Relaxed structures from a DFT study of these cases:
- tetrakis(dimethylamido)hafnium adsorbed on Mo(110), with half a layer of O in threefold hollows (2×1)
- the reaction Hf(NMe2)4 → HfC6H18N3* + C2H6N* (Hf(NMe2)4 = tetrakis(dimethylamido)hafnium) on Mo(110), with half a layer of O in threefold hollows (2×1)
- the reaction Hf(NMe2)4 → C8H23HfN4* + H* (by C-H scission, on the surface's metal atoms; Hf(NMe2)4 = tetrakis(dimethylamido)hafnium) on Mo(110), with half a layer of O in threefold hollows (2×1)
- the reaction Hf(NMe2)4 → C8H23HfN4* + H* (by C-H scission, with the H going to the surface's O; Hf(NMe2)4 = tetrakis(dimethylamido)hafnium) on Mo(110), with half a layer of O in threefold hollows (2×1)
- the reaction Hf(NMe2)4 → Hf(NMe2)3* + NMe2* (Hf(NMe2)4 = tetrakis(dimethylamido)hafnium) on Mo(110), with half a layer of O in threefold hollows (2×1)

They can include metastable forms and reference structures, such as a clean host or a free molecule. Learned potentials proposed many of the starting structures, and made any amorphous part.

A slab (C8H24HfMo64N4O8), relaxed in r2SCAN+rVV10 with the first 32 atoms held:
109
Lattice="10.8912 0 0 -3.6304 10.2683 0 0 0 30" pbc="T T F"
Mo 0.908 1.284 6
Mo 3.63 1.284 6
Mo 6.353 1.284 6
Mo 9.076 1.284 6
Mo 0 3.851 6
Mo 2.723 3.851 6
Mo 5.446 3.851 6
Mo 8.168 3.851 6
Mo -0.908 6.418 6
Mo 1.815 6.418 6
Mo 4.538 6.418 6
Mo 7.261 6.418 6
Mo -1.815 8.985 6
Mo 0.908 8.985 6
Mo 3.63 8.985 6
Mo 6.353 8.985 6
Mo 0 0 8.223
Mo 2.723 0 8.223
Mo 5.446 0 8.223
Mo 8.168 0 8.223
Mo -0.908 2.567 8.223
Mo 1.815 2.567 8.223
Mo 4.538 2.567 8.223
Mo 7.261 2.567 8.223
Mo -1.815 5.134 8.223
Mo 0.908 5.134 8.223
Mo 3.63 5.134 8.223
Mo 6.353 5.134 8.223
Mo -2.723 7.701 8.223
Mo 0 7.701 8.223
Mo 2.723 7.701 8.223
Mo 5.446 7.701 8.223
Mo 3.608 1.289 10.415
Mo 9.052 1.299 10.421
Mo 2.714 3.876 10.444
Mo 8.142 3.874 10.435
Mo 1.83 6.416 10.445
Mo 7.263 6.42 10.446
Mo 0.892 9.005 10.42
Mo 6.335 9.013 10.406
Mo 0.902 1.293 10.477
Mo 6.344 1.291 10.482
Mo -0.02 3.876 10.484
Mo 5.421 3.875 10.491
Mo -0.903 6.426 10.487
Mo 4.552 6.422 10.499
Mo -1.823 8.995 10.469
Mo 3.621 8.995 10.478
Mo 5.333 0.066 12.628
Mo 10.779 0.066 12.632
Mo 4.387 2.633 12.591
Mo 9.824 2.641 12.598
Mo 2.619 7.767 12.602
Mo 8.068 7.835 12.585
Mo 1.796 2.515 12.674
Mo 7.226 2.53 12.681
Mo 0.907 5.086 12.674
Mo 6.422 5.156 12.717
Mo 0.024 7.654 12.67
Mo 5.458 7.693 12.653
Mo -0.882 10.243 12.681
Mo 4.548 10.244 12.686
Mo 8.929 5.156 12.758
Mo 3.458 5.101 12.876
O 1.287 0.89 13.814
O 6.748 0.903 13.816
O 0.356 3.448 13.794
O -0.439 6.054 13.845
O -1.362 8.627 13.793
O 4.051 8.617 13.799
O 5.787 3.47 13.902
O 5.096 6.144 13.95
N 7.726 5.276 14.813
H 7.5 7.387 14.983
N 3.277 4.737 15.136
H 3.041 2.628 15.283
H 8.162 3.229 15.274
H -1.34 4.333 15.432
H 1.521 5.907 15.441
H -1.775 6.785 15.414
H 3.036 6.844 15.385
C 8.049 6.566 15.464
H 4.95 1.711 15.578
H 1.568 3.549 15.601
C 8.469 4.234 15.572
Hf 5.467 4.818 15.65
C 2.652 3.544 15.735
C 2.582 5.909 15.72
H 5.523 7.915 15.794
H 7.741 6.555 16.516
H 6.301 1.177 16.562
C 5.402 1.809 16.565
H 8.274 4.346 16.647
H 2.868 3.505 16.812
H 2.642 5.883 16.815
C 5.32 7.693 16.841
N 5.73 3.189 16.869
N 5.264 6.262 17.091
H 4.359 8.169 17.087
H 4.701 1.393 17.304
H 6.093 8.182 17.454
H 7.354 2.611 18.084
C 6.452 3.24 18.128
H 6.766 4.256 18.374
C 4.831 6.031 18.458
H 4.634 4.975 18.64
H 3.904 6.585 18.667
H 5.841 2.867 18.964
H 5.578 6.375 19.189

A slab (C8H24HfMo64N4O8), relaxed in r2SCAN+rVV10 with the first 32 atoms held:
109
Lattice="10.8912 0 0 -3.6304 10.2683 0 0 0 30" pbc="T T F"
Mo 0.908 1.284 6
Mo 3.63 1.284 6
Mo 6.353 1.284 6
Mo 9.076 1.284 6
Mo 0 3.851 6
Mo 2.723 3.851 6
Mo 5.446 3.851 6
Mo 8.168 3.851 6
Mo -0.908 6.418 6
Mo 1.815 6.418 6
Mo 4.538 6.418 6
Mo 7.261 6.418 6
Mo -1.815 8.985 6
Mo 0.908 8.985 6
Mo 3.63 8.985 6
Mo 6.353 8.985 6
Mo 0 0 8.223
Mo 2.723 0 8.223
Mo 5.446 0 8.223
Mo 8.168 0 8.223
Mo -0.908 2.567 8.223
Mo 1.815 2.567 8.223
Mo 4.538 2.567 8.223
Mo 7.261 2.567 8.223
Mo -1.815 5.134 8.223
Mo 0.908 5.134 8.223
Mo 3.63 5.134 8.223
Mo 6.353 5.134 8.223
Mo -2.723 7.701 8.223
Mo 0 7.701 8.223
Mo 2.723 7.701 8.223
Mo 5.446 7.701 8.223
Mo 3.604 1.309 10.433
Mo 9.078 1.282 10.441
Mo 2.711 3.863 10.445
Mo 8.151 3.87 10.413
Mo 1.796 6.429 10.423
Mo 7.246 6.44 10.426
Mo 0.891 8.989 10.413
Mo 6.335 9.005 10.443
Mo 0.902 1.284 10.485
Mo 6.341 1.301 10.472
Mo 0.014 3.848 10.486
Mo 5.445 3.863 10.485
Mo -0.914 6.42 10.482
Mo 4.532 6.428 10.474
Mo -1.834 9.008 10.485
Mo 3.625 8.993 10.481
Mo 5.313 0.067 12.596
Mo 9.875 2.669 12.571
Mo 8.982 5.212 12.625
Mo 3.527 5.253 12.61
Mo 2.605 7.757 12.633
Mo 8.045 7.805 12.608
Mo 7.291 2.55 12.666
Mo 4.471 2.637 12.656
Mo 0.915 5.073 12.7
Mo 6.388 5.119 12.678
Mo 0.021 7.646 12.688
Mo 5.449 7.685 12.679
Mo -0.889 10.221 12.652
Mo 4.519 10.232 12.676
Mo 10.717 0.052 12.822
Mo 1.948 2.589 12.791
O 6.721 0.919 13.777
O 5.893 3.518 13.821
O -0.494 6.032 13.825
O 4.972 6.058 13.805
O -1.376 8.595 13.804
O 3.998 8.608 13.818
O 1.424 0.858 13.904
O 0.39 3.361 13.927
N 10.1 0.348 15.09
N 2.831 2.726 15.07
H 3.895 0.89 15.218
H 8.511 1.743 15.346
H 2.186 4.739 15.313
H -3.147 8.923 15.338
H 4.909 2.332 15.415
H 9.162 3.798 15.428
H 3.958 4.517 15.371
H 5.998 8.559 15.382
H 8.043 0.063 15.631
C 3.924 1.904 15.625
C 2.991 4.074 15.64
C 8.854 0.789 15.747
Hf 0.794 1.914 15.69
C 6.77 9.289 15.663
H -1.047 9.72 16.073
H -1.09 5.212 16.256
C -1.321 4.146 16.381
H 3.819 1.833 16.714
H 2.96 4.031 16.738
H 9.039 0.916 16.823
N -0.148 3.386 16.763
H 6.786 9.348 16.759
H 8.772 4.055 17.134
C -1.322 9.89 17.115
N 1.418 0.763 17.263
H -1.81 8.971 17.469
H -0.399 10.013 17.699
H 0.731 5.024 17.768
C 0.45 3.975 17.948
H 1.351 3.438 18.251
C 0.92 0.812 18.626
H 0.158 1.579 18.742
H -0.244 3.966 18.802
H -3.16 10.116 18.906
H 1.726 1.008 19.35

A slab (C8H24HfMo64N4O8), relaxed in r2SCAN+rVV10 with the first 32 atoms held:
109
Lattice="10.8912 0 0 -3.6304 10.2683 0 0 0 30" pbc="T T F"
Mo 0.908 1.284 6
Mo 3.63 1.284 6
Mo 6.353 1.284 6
Mo 9.076 1.284 6
Mo 0 3.851 6
Mo 2.723 3.851 6
Mo 5.446 3.851 6
Mo 8.168 3.851 6
Mo -0.908 6.418 6
Mo 1.815 6.418 6
Mo 4.538 6.418 6
Mo 7.261 6.418 6
Mo -1.815 8.985 6
Mo 0.908 8.985 6
Mo 3.63 8.985 6
Mo 6.353 8.985 6
Mo 0 0 8.223
Mo 2.723 0 8.223
Mo 5.446 0 8.223
Mo 8.168 0 8.223
Mo -0.908 2.567 8.223
Mo 1.815 2.567 8.223
Mo 4.538 2.567 8.223
Mo 7.261 2.567 8.223
Mo -1.815 5.134 8.223
Mo 0.908 5.134 8.223
Mo 3.63 5.134 8.223
Mo 6.353 5.134 8.223
Mo -2.723 7.701 8.223
Mo 0 7.701 8.223
Mo 2.723 7.701 8.223
Mo 5.446 7.701 8.223
Mo 3.633 1.286 10.446
Mo 9.091 1.282 10.445
Mo 2.704 3.879 10.406
Mo 8.154 3.871 10.42
Mo 1.791 6.434 10.421
Mo 7.239 6.423 10.415
Mo 0.881 9.008 10.436
Mo 6.345 9.01 10.443
Mo 0.921 1.288 10.498
Mo 6.357 1.292 10.487
Mo -0.01 3.861 10.477
Mo 5.438 3.86 10.468
Mo -0.917 6.425 10.481
Mo 4.532 6.427 10.477
Mo -1.84 9.008 10.491
Mo 3.61 9.01 10.483
Mo 9.88 2.631 12.601
Mo 4.437 2.7 12.583
Mo 3.517 5.199 12.632
Mo 8.962 5.201 12.628
Mo 2.562 7.776 12.596
Mo 8.018 7.766 12.59
Mo 2.792 0.022 12.718
Mo 7.285 2.519 12.67
Mo 1.826 2.557 12.652
Mo 0.918 5.109 12.686
Mo 6.378 5.107 12.679
Mo 5.425 7.647 12.674
Mo -0.036 7.664 12.681
Mo 4.537 10.219 12.675
Mo 5.299 0.021 12.759
Mo 7.087 10.235 12.877
O 6.822 0.921 13.846
O 0.419 3.482 13.799
O 5.899 3.492 13.792
O -0.513 6.037 13.815
O 4.916 6.023 13.813
O 3.986 8.581 13.793
O 1.464 1.01 13.95
O -1.474 8.603 13.903
N 4.098 0.143 14.812
H 3.87 2.254 14.981
N 6.91 9.855 15.134
H 6.697 7.742 15.265
H 0.908 8.365 15.273
H 8.772 0.734 15.444
H 5.485 1.653 15.417
H 10.276 1.689 15.396
H 2.295 9.472 15.431
C 4.418 1.434 15.464
H -2.279 6.845 15.589
H 5.215 8.645 15.589
C 1.212 9.371 15.572
Hf -1.792 9.955 15.649
C 9.832 0.747 15.725
C 6.298 8.651 15.724
H 1.902 2.786 15.792
H 4.106 1.422 16.515
H -0.923 6.329 16.576
C -1.83 6.95 16.576
H 1.016 9.481 16.646
H 9.889 0.712 16.82
C 1.682 2.564 16.836
H 6.514 8.605 16.8
N -1.519 8.335 16.878
N 1.626 1.134 17.086
H 0.718 3.039 17.066
H 8.365 6.528 17.316
H 2.446 3.055 17.459
H 0.103 7.777 18.104
C -0.805 8.398 18.14
C 1.179 0.904 18.449
H -0.501 9.418 18.382
H 0.249 1.458 18.648
H -2.65 10.117 18.63
H -1.418 8.024 18.974
H 1.918 1.25 19.187

A slab (C8H24HfMo64N4O8), relaxed in r2SCAN+rVV10 with the first 32 atoms held:
109
Lattice="10.8912 0 0 -3.6304 10.2683 0 0 0 30" pbc="T T F"
Mo 0.908 1.284 6
Mo 3.63 1.284 6
Mo 6.353 1.284 6
Mo 9.076 1.284 6
Mo 0 3.851 6
Mo 2.723 3.851 6
Mo 5.446 3.851 6
Mo 8.168 3.851 6
Mo -0.908 6.418 6
Mo 1.815 6.418 6
Mo 4.538 6.418 6
Mo 7.261 6.418 6
Mo -1.815 8.985 6
Mo 0.908 8.985 6
Mo 3.63 8.985 6
Mo 6.353 8.985 6
Mo 0 0 8.223
Mo 2.723 0 8.223
Mo 5.446 0 8.223
Mo 8.168 0 8.223
Mo -0.908 2.567 8.223
Mo 1.815 2.567 8.223
Mo 4.538 2.567 8.223
Mo 7.261 2.567 8.223
Mo -1.815 5.134 8.223
Mo 0.908 5.134 8.223
Mo 3.63 5.134 8.223
Mo 6.353 5.134 8.223
Mo -2.723 7.701 8.223
Mo 0 7.701 8.223
Mo 2.723 7.701 8.223
Mo 5.446 7.701 8.223
Mo 3.613 1.298 10.418
Mo 9.052 1.295 10.416
Mo 2.716 3.874 10.436
Mo 8.133 3.875 10.435
Mo 1.828 6.418 10.445
Mo 0.895 9.006 10.416
Mo 6.332 9.003 10.416
Mo 0.901 1.291 10.472
Mo 6.346 1.294 10.486
Mo -0.016 3.873 10.469
Mo 5.418 3.867 10.5
Mo -0.9 6.431 10.48
Mo 4.552 6.415 10.518
Mo 7.258 6.415 10.455
Mo -1.819 9 10.462
Mo 3.621 8.993 10.481
Mo 5.337 0.071 12.62
Mo 10.785 0.061 12.629
Mo 9.827 2.636 12.579
Mo 4.393 2.685 12.62
Mo 2.613 7.787 12.606
Mo 8.065 7.822 12.589
Mo 1.804 2.523 12.666
Mo 7.23 2.522 12.689
Mo 0.897 5.09 12.658
Mo 8.985 5.165 12.728
Mo 0.021 7.657 12.661
Mo 5.439 7.652 12.681
Mo -0.877 10.245 12.664
Mo 4.559 10.238 12.689
Mo 3.462 5.144 12.847
Mo 6.432 5.141 12.781
O 1.302 0.896 13.806
O 6.749 0.893 13.818
O 0.345 3.431 13.765
O -1.342 8.639 13.789
O 4.07 8.624 13.808
O -0.41 6.057 13.862
O 5.827 3.451 13.995
O 5.066 6.057 14.008
N 7.819 5.338 14.533
H 7.445 7.442 14.617
H 3.779 1.828 14.961
H 8.292 3.31 14.976
H 1.824 6.891 15.093
N 2.983 5.106 15.242
C 7.859 6.621 15.237
H 2.026 3.228 15.537
C 8.196 4.275 15.479
H -2.013 6.885 15.534
H 3.541 7.16 15.463
H 0.955 4.623 15.649
C 2.694 6.5 15.644
Hf 5.051 4.521 15.659
H 4.794 0.752 15.931
C 1.959 4.259 15.876
H 9.162 4.511 15.941
C 4.096 1.601 15.987
H 7.189 6.633 16.096
H 7.47 4.137 16.299
H 3.191 1.266 16.516
N 4.701 2.751 16.622
H 2.428 6.551 16.706
H 2.082 4.267 16.968
N 5.691 5.431 17.39
H 3.597 5.237 17.698
H 7.779 5.554 17.739
H 5.668 1.497 18.01
C 5.041 2.4 17.99
C 4.486 5.644 18.187
C 6.829 5.741 18.232
H 4.303 6.709 18.384
H 5.59 3.202 18.478
H 6.818 6.794 18.547
H 4.142 2.177 18.584
H 6.806 5.134 19.15
H 4.561 5.127 19.154

A slab (C8H24HfMo64N4O8), relaxed in r2SCAN+rVV10 with the first 32 atoms held:
109
Lattice="10.8912 0 0 -3.6304 10.2683 0 0 0 30" pbc="T T F"
Mo 0.908 1.284 6
Mo 3.63 1.284 6
Mo 6.353 1.284 6
Mo 9.076 1.284 6
Mo 0 3.851 6
Mo 2.723 3.851 6
Mo 5.446 3.851 6
Mo 8.168 3.851 6
Mo -0.908 6.418 6
Mo 1.815 6.418 6
Mo 4.538 6.418 6
Mo 7.261 6.418 6
Mo -1.815 8.985 6
Mo 0.908 8.985 6
Mo 3.63 8.985 6
Mo 6.353 8.985 6
Mo 0 0 8.223
Mo 2.723 0 8.223
Mo 5.446 0 8.223
Mo 8.168 0 8.223
Mo -0.908 2.567 8.223
Mo 1.815 2.567 8.223
Mo 4.538 2.567 8.223
Mo 7.261 2.567 8.223
Mo -1.815 5.134 8.223
Mo 0.908 5.134 8.223
Mo 3.63 5.134 8.223
Mo 6.353 5.134 8.223
Mo -2.723 7.701 8.223
Mo 0 7.701 8.223
Mo 2.723 7.701 8.223
Mo 5.446 7.701 8.223
Mo 9.045 1.313 10.419
Mo 2.724 3.852 10.442
Mo 8.157 3.868 10.432
Mo 1.796 6.434 10.423
Mo 7.244 6.432 10.398
Mo 6.333 8.997 10.395
Mo 0.896 1.295 10.473
Mo 3.648 1.284 10.474
Mo 6.324 1.302 10.505
Mo 5.462 3.845 10.509
Mo 0.004 3.86 10.479
Mo -0.911 6.427 10.471
Mo 4.525 6.421 10.466
Mo -1.818 8.991 10.469
Mo 0.889 9.005 10.454
Mo 3.606 9.009 10.476
Mo 10.75 0.065 12.583
Mo 9.91 2.643 12.625
Mo 3.514 5.227 12.607
Mo 8.975 5.252 12.6
Mo 5.471 7.676 12.639
Mo 2.604 7.776 12.613
Mo 8.05 7.755 12.595
Mo 4.546 10.245 12.623
Mo 1.808 2.523 12.68
Mo 0.926 5.102 12.684
Mo 6.367 5.102 12.655
Mo 0.002 7.66 12.69
Mo -0.944 10.206 12.674
Mo 4.337 2.6 12.795
Mo 7.413 2.626 12.783
Mo 1.617 10.241 12.902
O 1.252 0.874 13.788
O 0.416 3.489 13.835
O -0.486 6.041 13.819
O 4.988 6.083 13.772
O -1.48 8.569 13.799
O 4.09 8.609 13.757
O 6.853 0.919 13.852
O 5.922 3.493 13.928
N 3.816 2.794 15.125
N 8.037 2.706 15.157
H 2.874 4.708 15.157
H 8.889 0.763 15.302
H -1.486 4.328 15.334
H 7.689 4.793 15.312
N 1.549 10.075 15.329
Hf 5.862 1.95 15.42
H 4.633 4.761 15.354
H -0.554 9.715 15.439
H 2.583 1.108 15.529
H 10.037 2.079 15.573
C 3.747 4.186 15.597
C 8.999 1.76 15.737
C 8.399 4.034 15.657
H 2.711 8.324 15.712
H 3.649 9.802 15.706
H 1.803 2.652 15.784
H 0.45 8.334 15.784
C 2.751 2.111 15.88
C 0.372 9.422 15.912
C 2.684 9.385 15.984
H 3.6 4.203 16.683
H 8.847 1.676 16.824
H 8.405 4.053 16.755
H 3.025 2.083 16.944
H 0.295 9.623 16.989
H 6.176 4.237 17.083
H 2.578 9.44 17.073
N 5.812 2.182 17.462
C 6.047 3.542 17.919
H 5.263 0.328 18.29
H 6.948 3.616 18.547
H 5.2 3.911 18.515
C 5.55 1.33 18.598
H 4.728 1.734 19.208
H 6.426 1.245 19.259

A slab (C8H24HfMo64N4O8), relaxed in r2SCAN+rVV10 with the first 32 atoms held:
109
Lattice="10.8912 0 0 -3.6304 10.2683 0 0 0 30" pbc="T T F"
Mo 0.908 1.284 6
Mo 3.63 1.284 6
Mo 6.353 1.284 6
Mo 9.076 1.284 6
Mo 0 3.851 6
Mo 2.723 3.851 6
Mo 5.446 3.851 6
Mo 8.168 3.851 6
Mo -0.908 6.418 6
Mo 1.815 6.418 6
Mo 4.538 6.418 6
Mo 7.261 6.418 6
Mo -1.815 8.985 6
Mo 0.908 8.985 6
Mo 3.63 8.985 6
Mo 6.353 8.985 6
Mo 0 0 8.223
Mo 2.723 0 8.223
Mo 5.446 0 8.223
Mo 8.168 0 8.223
Mo -0.908 2.567 8.223
Mo 1.815 2.567 8.223
Mo 4.538 2.567 8.223
Mo 7.261 2.567 8.223
Mo -1.815 5.134 8.223
Mo 0.908 5.134 8.223
Mo 3.63 5.134 8.223
Mo 6.353 5.134 8.223
Mo -2.723 7.701 8.223
Mo 0 7.701 8.223
Mo 2.723 7.701 8.223
Mo 5.446 7.701 8.223
Mo 3.615 1.288 10.429
Mo 9.052 1.298 10.425
Mo 2.717 3.874 10.448
Mo 8.145 3.867 10.424
Mo 7.244 6.446 10.399
Mo 0.889 8.998 10.426
Mo 6.336 9.012 10.423
Mo 0.9 1.292 10.475
Mo 6.338 1.291 10.485
Mo -0.004 3.854 10.475
Mo 5.422 3.878 10.48
Mo -0.911 6.426 10.472
Mo 1.826 6.417 10.46
Mo 4.537 6.429 10.497
Mo -1.819 8.994 10.482
Mo 3.618 8.994 10.485
Mo 5.339 0.092 12.635
Mo 10.77 0.097 12.631
Mo 9.856 2.61 12.625
Mo 4.408 2.691 12.61
Mo 6.347 5.14 12.623
Mo 8.923 5.265 12.607
Mo 2.613 7.79 12.619
Mo 8.071 7.778 12.616
Mo 1.81 2.517 12.675
Mo 7.217 2.552 12.698
Mo 0.896 5.079 12.671
Mo 0.013 7.66 12.685
Mo 5.464 7.685 12.671
Mo -0.879 10.225 12.702
Mo 4.539 10.254 12.696
Mo 3.446 5.115 12.919
H 8.647 3.516 13.704
O 1.313 0.886 13.821
O 0.386 3.428 13.792
O -0.465 6.022 13.824
O -1.427 8.595 13.82
O 4.066 8.621 13.813
O 6.746 0.897 13.852
O 5.869 3.54 13.956
O 5.147 6.101 13.988
N 3.099 4.982 15.159
H 3.246 7.112 15.316
H 4.302 1.798 15.408
H 2.454 2.973 15.442
H 1.582 6.467 15.35
H 8.33 6.62 15.595
H 1.206 4.184 15.716
Hf 5.323 4.795 15.72
C 2.621 6.291 15.664
H 6.179 7.747 15.738
H 7.635 2.654 15.786
C 2.271 3.972 15.838
C 8.226 3.545 15.987
N 7.65 4.683 16.03
H 9.299 3.438 16.157
C 4.662 1.791 16.442
H -1.366 5.596 16.403
C 8.464 5.849 16.356
H 5.46 1.036 16.494
C 5.737 7.691 16.736
H 4.88 8.38 16.747
N 5.149 3.095 16.838
H 2.639 6.303 16.761
H 2.505 3.965 16.911
H 3.832 1.451 17.08
N 5.327 6.338 17.061
H 8.123 6.256 17.309
H 6.479 8.075 17.453
H 6.56 2.282 18.18
C 5.754 3.034 18.154
H 6.194 3.992 18.438
C 4.789 6.282 18.405
H 3.999 7.036 18.541
H 4.35 5.305 18.619
H 5.024 2.753 18.929
H 5.559 6.485 19.166

A slab (C8H24HfMo64N4O8), relaxed in r2SCAN+rVV10 with the first 32 atoms held:
109
Lattice="10.8912 0 0 -3.6304 10.2683 0 0 0 30" pbc="T T F"
Mo 0.908 1.284 6
Mo 3.63 1.284 6
Mo 6.353 1.284 6
Mo 9.076 1.284 6
Mo 0 3.851 6
Mo 2.723 3.851 6
Mo 5.446 3.851 6
Mo 8.168 3.851 6
Mo -0.908 6.418 6
Mo 1.815 6.418 6
Mo 4.538 6.418 6
Mo 7.261 6.418 6
Mo -1.815 8.985 6
Mo 0.908 8.985 6
Mo 3.63 8.985 6
Mo 6.353 8.985 6
Mo 0 0 8.223
Mo 2.723 0 8.223
Mo 5.446 0 8.223
Mo 8.168 0 8.223
Mo -0.908 2.567 8.223
Mo 1.815 2.567 8.223
Mo 4.538 2.567 8.223
Mo 7.261 2.567 8.223
Mo -1.815 5.134 8.223
Mo 0.908 5.134 8.223
Mo 3.63 5.134 8.223
Mo 6.353 5.134 8.223
Mo -2.723 7.701 8.223
Mo 0 7.701 8.223
Mo 2.723 7.701 8.223
Mo 5.446 7.701 8.223
Mo 3.614 1.311 10.416
Mo 9.059 1.299 10.412
Mo 2.703 3.866 10.422
Mo 8.147 3.86 10.412
Mo 1.808 6.438 10.434
Mo 7.224 6.443 10.437
Mo 0.915 8.989 10.438
Mo 0.901 1.294 10.468
Mo 6.346 1.291 10.475
Mo -0.003 3.856 10.473
Mo 5.437 3.863 10.484
Mo -0.924 6.437 10.465
Mo 4.511 6.436 10.502
Mo -1.804 8.997 10.477
Mo 3.648 8.981 10.511
Mo 6.351 8.98 10.462
Mo 5.334 0.108 12.591
Mo 10.785 0.12 12.601
Mo 4.427 2.649 12.616
Mo 9.883 2.624 12.629
Mo 8.921 5.199 12.572
Mo 3.495 5.265 12.637
Mo 7.29 2.535 12.675
Mo 1.849 2.55 12.68
Mo 0.9 5.085 12.674
Mo 6.326 5.091 12.687
Mo -0.007 7.664 12.661
Mo 8.079 7.721 12.737
Mo -0.889 10.232 12.657
Mo 4.536 10.212 12.679
Mo 2.533 7.718 12.797
Mo 5.535 7.7 12.815
O 1.372 0.938 13.794
O 6.8 0.926 13.799
O 0.384 3.466 13.812
O 5.866 3.451 13.806
O -0.566 6.002 13.753
O -1.312 8.631 13.853
O 4.923 5.985 14.012
O 4.121 8.633 13.998
N 6.957 7.859 14.55
H 6.531 9.937 14.797
H 7.206 5.79 15.052
N 1.868 7.733 15.148
H 2.245 9.832 15.221
C 7.064 9.111 15.304
H 4.467 3.944 15.436
H -2.783 9.398 15.449
H 0.531 9.369 15.35
C 7.318 6.783 15.492
Hf 3.918 7.105 15.536
H 1.069 5.802 15.588
C 1.557 9.095 15.626
H -0.104 7.126 15.671
H 8.364 6.895 15.804
C 0.932 6.845 15.868
H 4.097 10.176 16.108
H 2.923 3.485 16.19
C 3.868 4.031 16.34
H 6.568 9.004 16.269
H 6.693 6.833 16.396
N 3.63 5.423 16.677
H 1.625 9.138 16.721
H 1.102 6.946 16.945
H 4.412 3.522 17.149
N 4.498 8.334 17.076
C 4.377 9.786 17.087
H 5.326 10.263 17.371
H 3.625 10.118 17.817
H 2.011 4.968 17.961
C 2.979 5.491 17.974
H 2.799 6.523 18.281
H 5.231 6.81 18.333
C 5.122 7.894 18.311
H 6.123 8.339 18.432
H 3.595 5.012 18.749
H 4.533 8.198 19.189

A slab (C8H24HfMo64N4O8), relaxed in r2SCAN+rVV10 with the first 32 atoms held:
109
Lattice="10.8912 0 0 -3.6304 10.2683 0 0 0 30" pbc="T T F"
Mo 0.908 1.284 6
Mo 3.63 1.284 6
Mo 6.353 1.284 6
Mo 9.076 1.284 6
Mo 0 3.851 6
Mo 2.723 3.851 6
Mo 5.446 3.851 6
Mo 8.168 3.851 6
Mo -0.908 6.418 6
Mo 1.815 6.418 6
Mo 4.538 6.418 6
Mo 7.261 6.418 6
Mo -1.815 8.985 6
Mo 0.908 8.985 6
Mo 3.63 8.985 6
Mo 6.353 8.985 6
Mo 0 0 8.223
Mo 2.723 0 8.223
Mo 5.446 0 8.223
Mo 8.168 0 8.223
Mo -0.908 2.567 8.223
Mo 1.815 2.567 8.223
Mo 4.538 2.567 8.223
Mo 7.261 2.567 8.223
Mo -1.815 5.134 8.223
Mo 0.908 5.134 8.223
Mo 3.63 5.134 8.223
Mo 6.353 5.134 8.223
Mo -2.723 7.701 8.223
Mo 0 7.701 8.223
Mo 2.723 7.701 8.223
Mo 5.446 7.701 8.223
Mo 3.612 1.298 10.422
Mo 9.055 1.293 10.413
Mo 2.716 3.87 10.433
Mo 8.132 3.875 10.437
Mo 1.822 6.422 10.438
Mo 0.892 9.012 10.416
Mo 6.337 9.001 10.412
Mo 0.905 1.288 10.474
Mo 6.345 1.295 10.485
Mo -0.016 3.869 10.465
Mo 5.419 3.868 10.503
Mo -0.896 6.429 10.479
Mo 4.556 6.414 10.512
Mo 7.259 6.413 10.463
Mo -1.821 8.996 10.469
Mo 3.624 8.992 10.476
Mo 5.337 0.081 12.617
Mo 10.793 0.054 12.63
Mo 9.83 2.631 12.571
Mo 4.405 2.695 12.638
Mo 2.612 7.808 12.592
Mo 8.065 7.82 12.602
Mo 1.809 2.518 12.674
Mo 7.235 2.523 12.688
Mo 0.902 5.098 12.662
Mo 8.989 5.151 12.739
Mo 5.445 7.643 12.681
Mo 0.02 7.666 12.658
Mo 4.571 10.236 12.677
Mo -0.872 10.252 12.682
Mo 6.443 5.132 12.816
Mo 3.442 5.151 12.795
O 1.292 0.898 13.814
O 6.777 0.883 13.806
O 0.343 3.434 13.753
O -1.349 8.638 13.795
O 4.079 8.627 13.8
O -0.404 6.064 13.854
O 5.831 3.416 14.014
O 5.029 6.064 14
N 7.865 5.29 14.55
H 7.437 7.368 14.797
H 8.121 3.223 15.051
N 2.77 5.167 15.149
H 3.148 7.265 15.217
C 7.969 6.542 15.304
H 5.388 1.375 15.441
H 1.433 6.803 15.352
C 8.225 4.216 15.493
Hf 4.818 4.534 15.534
H -1.878 6.83 15.451
H 1.971 3.236 15.592
C 2.46 6.529 15.625
H 0.797 4.56 15.672
H 9.269 4.333 15.811
C 1.833 4.28 15.87
H 5 7.605 16.106
H 3.845 0.905 16.19
C 4.785 1.46 16.342
H 7.472 6.435 16.268
H 7.595 4.261 16.393
N 4.537 2.851 16.676
H 2.532 6.575 16.72
H 2.004 4.383 16.947
N 5.4 5.763 17.073
C 5.281 7.215 17.084
H 5.331 0.956 17.154
H 6.231 7.691 17.367
H 4.531 7.547 17.816
H 2.913 2.39 17.954
C 3.878 2.917 17.97
H 3.695 3.949 18.276
H 6.128 4.238 18.333
C 6.022 5.322 18.31
H 7.024 5.764 18.431
H 4.494 2.44 18.747
H 5.433 5.629 19.187
